Relaxed structures: Pm-3m SrTiO3(100) on R3m MoS2(0001)

3 cells of SrTiO3(100) on 5 of MoS2(0001), with [011] along [10-10]; the film is strained by −0.3% and −4.0% in the plane and +1.6% along its normal. The learned potential PET-MAD placed the film on the substrate, for up to three pairs of terminations. DFT then relaxed up to 6 Å on each side of the interface, with the rest of the substrate held and the rest of the film rigid, and the same atoms of each slab alone.

The interface (20 Mo, 45 O, 40 S, 15 Sr and 15 Ti atoms), relaxed in r2SCAN+rVV10:
135
Lattice="0 5.5037 0 -7.9439 -2.7519 0 0 0 56" pbc="T T F"
S -6.357 -1.825 6.86
S -4.768 0.927 6.86
S -1.591 0.926 6.86
S -3.18 3.678 6.86
S -0.002 3.678 6.86
Mo -6.358 0.008 8.414
Mo -3.18 0.008 8.414
Mo -0.003 0.009 8.414
Mo -4.769 2.76 8.414
Mo -1.591 2.76 8.414
S -6.357 -1.824 9.968
S -4.768 0.927 9.968
S -1.591 0.928 9.968
S -3.179 3.679 9.968
S -0.002 3.679 9.968
S -6.355 0 13.003
S -3.178 0 13.003
S 0 0 13.003
S -4.766 2.752 13.003
S -1.589 2.752 13.003
Mo -4.766 -0.917 14.558
Mo -6.355 1.835 14.558
Mo -3.178 1.835 14.558
Mo 0 1.835 14.558
Mo -1.589 4.586 14.558
S -6.355 0 16.113
S -3.178 0 16.113
S 0 0 16.113
S -4.766 2.752 16.113
S -1.589 2.752 16.113
S -4.766 -0.917 19.206
S -6.355 1.835 19.206
S -3.178 1.835 19.206
S 0 1.835 19.206
S -1.589 4.586 19.206
Mo -6.355 -1.835 20.76
Mo -4.766 0.917 20.76
Mo -1.589 0.917 20.76
Mo -3.178 3.669 20.76
Mo 0 3.669 20.76
S -4.766 -0.917 22.315
S -6.355 1.835 22.315
S -3.178 1.835 22.315
S 0 1.835 22.315
S -1.589 4.586 22.315
S -6.353 -1.861 25.366
S -7.942 0.893 25.368
S -4.764 0.886 25.365
S -1.587 0.891 25.366
S -3.176 3.638 25.365
Mo -6.351 -0.027 26.919
Mo -3.174 -0.032 26.918
Mo -7.942 2.731 26.919
Mo -4.765 2.72 26.918
Mo -1.588 2.725 26.919
S -6.347 -1.862 28.476
S -7.942 0.892 28.47
S -4.757 0.886 28.474
S -1.593 0.89 28.476
S -3.182 3.637 28.474
O -2.651 -0.524 31.36
O -5.302 2.227 31.36
O -0.005 2.188 31.357
Sr -5.303 -0.54 31.501
Sr -2.652 2.212 31.501
Sr -0.005 4.984 31.5
O -6.623 -1.912 33.342
Ti -2.653 -0.535 33.28
O -6.625 0.839 33.322
O -3.977 0.839 33.332
O -1.327 0.838 33.342
Ti -5.301 2.217 33.28
Ti -0.005 2.217 33.281
O -3.975 3.591 33.331
O -1.329 3.589 33.322
Sr -5.301 -0.536 35.329
O -2.653 -0.54 35.32
O -5.301 2.212 35.32
Sr -2.653 2.215 35.329
O -0.005 2.22 35.32
Sr -0.005 4.968 35.329
O -6.625 -1.913 37.277
Ti -2.653 -0.537 37.277
O -6.625 0.839 37.277
O -3.977 0.839 37.277
O -1.329 0.839 37.277
Ti -5.301 2.215 37.277
Ti -0.005 2.215 37.277
O -3.977 3.591 37.277
O -1.329 3.591 37.277
Sr -5.301 -0.537 39.26
O -2.653 -0.537 39.26
O -5.301 2.215 39.26
Sr -2.653 2.215 39.26
O -0.005 2.215 39.26
Sr -0.005 4.966 39.26
O -6.625 -1.913 41.242
Ti -2.653 -0.537 41.242
O -6.625 0.839 41.242
O -3.977 0.839 41.242
O -1.329 0.839 41.242
Ti -5.301 2.215 41.242
Ti -0.005 2.215 41.242
O -3.977 3.591 41.242
O -1.329 3.591 41.242
Sr -5.301 -0.537 43.224
O -2.653 -0.537 43.224
O -5.301 2.215 43.224
Sr -2.653 2.215 43.224
O -0.005 2.215 43.224
Sr -0.005 4.966 43.224
O -6.62 -1.912 45.192
Ti -2.657 -0.54 45.172
O -6.62 0.837 45.194
O -3.973 0.84 45.192
O -1.325 0.837 45.194
Ti -5.305 2.211 45.172
Ti -0.009 2.211 45.172
O -3.973 3.589 45.194
O -1.325 3.592 45.192
O -2.649 -0.538 47.166
O -5.297 2.214 47.166
O -0.001 2.214 47.166
Sr -5.303 -0.537 47.256
Sr -2.655 2.215 47.256
Sr -0.006 4.967 47.256
Ti -2.659 -0.541 49.028
Ti -5.307 2.211 49.028
Ti -0.011 2.211 49.028
O -6.615 -1.909 49.133
O -6.615 0.84 49.138
O -3.967 0.842 49.133
O -1.319 0.84 49.138
O -3.967 3.592 49.138
O -1.319 3.594 49.133

The strained slab of Pm-3m SrTiO3(100) alone (45 O, 15 Sr and 15 Ti atoms), relaxed in r2SCAN+rVV10:
75
Lattice="0 5.5037 0 -7.9439 -2.7519 0 0 0 32" pbc="T T F"
O -2.652 -0.548 7.101
O -5.3 2.203 7.101
O -0.004 2.203 7.101
Sr -5.301 -0.544 7.28
Sr -2.653 2.208 7.28
Sr -0.005 4.96 7.28
Ti -2.653 -0.546 9.038
Ti -5.301 2.206 9.038
Ti -0.005 2.206 9.038
O -6.625 -1.924 9.079
O -6.624 0.828 9.078
O -3.977 0.828 9.079
O -1.328 0.828 9.078
O -3.976 3.58 9.078
O -1.329 3.58 9.079
Sr -5.301 -0.545 11.099
O -2.653 -0.547 11.063
O -5.301 2.204 11.063
Sr -2.653 2.207 11.099
O -0.005 2.204 11.063
Sr -0.005 4.959 11.099
O -6.625 -1.923 13.033
Ti -2.653 -0.547 13.033
O -6.625 0.829 13.033
O -3.977 0.829 13.033
O -1.329 0.829 13.033
Ti -5.301 2.205 13.033
Ti -0.005 2.205 13.033
O -3.977 3.581 13.033
O -1.329 3.581 13.033
Sr -5.301 -0.547 15.015
O -2.653 -0.547 15.015
O -5.301 2.205 15.015
Sr -2.653 2.205 15.015
O -0.005 2.205 15.015
Sr -0.005 4.957 15.015
O -6.625 -1.923 16.997
Ti -2.653 -0.547 16.997
O -6.625 0.829 16.997
O -3.977 0.829 16.997
O -1.329 0.829 16.997
Ti -5.301 2.205 16.997
Ti -0.005 2.205 16.997
O -3.977 3.581 16.997
O -1.329 3.581 16.997
Sr -5.301 -0.547 18.979
O -2.653 -0.547 18.979
O -5.301 2.205 18.979
Sr -2.653 2.205 18.979
O -0.005 2.205 18.979
Sr -0.005 4.957 18.979
O -6.621 -1.921 20.947
Ti -2.657 -0.55 20.928
O -6.621 0.828 20.95
O -3.973 0.831 20.947
O -1.325 0.828 20.95
Ti -5.305 2.202 20.928
Ti -0.009 2.202 20.928
O -3.973 3.58 20.95
O -1.325 3.583 20.947
O -2.65 -0.547 22.921
O -5.297 2.204 22.921
O -0.002 2.204 22.921
Sr -5.303 -0.546 23.011
Sr -2.655 2.206 23.011
Sr -0.007 4.957 23.011
Ti -2.66 -0.55 24.783
Ti -5.308 2.202 24.783
Ti -0.012 2.202 24.783
O -6.615 -1.919 24.888
O -6.615 0.831 24.894
O -3.967 0.833 24.888
O -1.319 0.831 24.894
O -3.967 3.583 24.894
O -1.319 3.585 24.888

The strained slab of Pm-3m SrTiO3(100) alone (45 O, 15 Sr and 15 Ti atoms), relaxed in r2SCAN+rVV10:
75
Lattice="0 5.5037 0 -7.9439 -2.7519 0 0 0 32" pbc="T T F"
O -6.484 -0.49 7.112
O -3.832 -0.489 7.114
O -6.479 2.262 7.114
O -3.836 2.262 7.113
O -1.184 2.263 7.114
O -1.188 5.014 7.113
Ti -7.802 0.911 7.208
Ti -2.506 0.911 7.208
Ti -5.154 3.663 7.208
Sr -7.804 -1.851 8.971
Sr -5.155 0.901 8.971
Sr -2.508 3.653 8.969
O -7.805 0.896 9.072
O -2.509 0.897 9.072
O -5.157 3.648 9.072
O -6.483 -0.477 11.054
O -3.834 -0.476 11.054
Ti -7.803 0.899 11.066
Ti -2.507 0.899 11.066
O -6.483 2.277 11.054
O -3.835 2.276 11.054
O -1.187 2.276 11.054
Ti -5.155 3.651 11.066
O -1.187 5.027 11.054
Sr -7.805 -1.852 13.021
O -7.805 0.9 13.021
Sr -5.158 0.9 13.021
O -2.51 0.9 13.021
O -5.158 3.651 13.021
Sr -2.51 3.651 13.021
O -6.481 -0.476 15.003
O -3.833 -0.476 15.003
Ti -7.805 0.9 15.003
Ti -2.51 0.9 15.003
O -6.481 2.276 15.003
O -3.833 2.276 15.003
O -1.186 2.276 15.003
Ti -5.158 3.651 15.003
O -1.186 5.027 15.003
Sr -7.805 -1.852 16.985
O -7.805 0.9 16.985
Sr -5.158 0.9 16.985
O -2.51 0.9 16.985
O -5.158 3.651 16.985
Sr -2.51 3.651 16.985
O -6.481 -0.476 18.967
O -3.833 -0.476 18.967
Ti -7.805 0.9 18.967
Ti -2.51 0.9 18.967
O -6.481 2.276 18.967
O -3.833 2.276 18.967
O -1.186 2.276 18.967
Ti -5.158 3.651 18.967
O -1.186 5.027 18.967
Sr -7.803 -1.849 20.898
O -7.805 0.897 20.93
Sr -5.155 0.903 20.898
O -2.509 0.897 20.93
O -5.157 3.649 20.93
Sr -2.507 3.655 20.898
O -6.483 -0.479 22.919
O -3.833 -0.479 22.92
O -6.481 2.273 22.92
O -3.835 2.272 22.919
O -1.185 2.273 22.92
O -1.187 5.024 22.919
Ti -7.802 0.903 22.96
Ti -2.506 0.903 22.96
Ti -5.154 3.655 22.96
Sr -7.802 -1.846 24.717
Sr -5.154 0.906 24.717
Sr -2.506 3.658 24.717
O -7.805 0.895 24.895
O -2.509 0.895 24.895
O -5.157 3.647 24.895
